Relaxed crystal structures

Zr2Pd (I4/mmm), relaxed in PBEsol:
{"group": "I4/mmm", "cell": {"a": 3.31, "c": 10.633}, "sites": [["Zr", "4e", 0, 0, 0.3437], ["Pd", "2a", 0, 0, 0]]}
